Tl2NaLaF6 (I4/m)

This crystal was built from Rb2NaLaF6 (I4/m; itself a constructed crystal) by replacing Rb by Tl.

The geometry is from PBEsol (VASP, 520 eV cutoff) under symmetry constraints. Single-point runs followed with the hybrid HSE06 (VASP). Values from the machine-learned potential PET-MAD-S 1.6 follow a separate relaxation.

Computing times, on virtual CPUs of a shared Intel Xeon server
Method | k-points | One run
PBEsol (VASP) | 6×6×6 | not given
r2SCAN (GPAW) | 6×6×6 | 67 min on 8 CPUs
TASK (VASP) | 6×6×6 | not given
DD-PBE0 (VASP) | 3×3×3 | not given
HSE06 (VASP) | 3×3×3 | not given
HSE06+BSE (VASP) | 4×4×4 | not given
PET-MAD-S 1.6 | n/a | under 1 s on 1 CPU
One run is the wall time to compute the 10-atom cell from scratch, at fixed geometry with those k-points, plus any analysis of its bands, orbitals and charges, which differs between methods. One run of DD-PBE0 (VASP) leaves out the run for its permittivity. Semilocal runs correct the energies, forces and stresses of HSE06 (VASP) for a coarse k-mesh, and a single run's time leaves them out. The time of a method with +BSE in its name includes its semilocal bands and screening, but not the run whose gap it borrows.

A machine-learned potential finds that this structure, once disturbed, distorts and gains at least 6 meV per atom. Spin-orbit coupling is left out of the properties listed below, though the crystal holds Tl. The HSE06 k-mesh is coarse, which can put its gap about 0.05 eV off.

The crystal is tetragonal (I4/m). Its primitive cell in POSCAR format:
Tl2NaLaF6
1.0
-3.1399 3.1399 4.5967
3.1399 -3.1399 4.5967
3.1399 3.1399 -4.5967
F Na Tl La
6 1 2 1
Direct
0.2496 0.2496 0
0.7504 0.7504 0
0.3195 0.1799 0.4994
0.6805 0.8201 0.5006
0.1799 0.6805 0.8604
0.8201 0.3195 0.1396
0 0 0
0.75 0.25 0.5
0.25 0.75 0.5
0.5 0.5 0

Property | Method and value
Band gap (eV) | PBEsol gives 3.92, HSE06 gives 5.14
Formation energy (eV/atom) | PBEsol gives −2.824, PET-MAD-S 1.6 gives −3.074
Volume per atom (Å³) | PBEsol gives 18.13, PET-MAD-S 1.6 gives 18.23
Harmonic-mean electron mass (m_e) | PBEsol gives 0.506, HSE06 gives 0.499
Harmonic-mean hole mass (m_e) | HSE06 gives 1.93

In PBEsol the gap is direct; the valence edge is mainly F p and Tl s; the conduction edge is mainly Tl p. The hybrid DD-PBE0 in the program VASP disagrees on the band gap, giving 6.53 eV. Excitons were added by the Bethe-Salpeter equation (HSE06+BSE, in VASP), on PBEsol bands moved rigidly to the gap of HSE06. The equation's k-mesh and limited bands can put its refractive index 5% off, or 10% near the absorption edge. HSE06's gap is often 1 to 3 eV too narrow in a wide-gap crystal, and about 1 eV in a thin film, which puts the excitons too low by as much, and an index up to 15% too high. In HSE06+BSE, the mean refractive index at 589 nm is 1.90.

At 0 K, PBEsol finds a vibration that is very soft or unstable.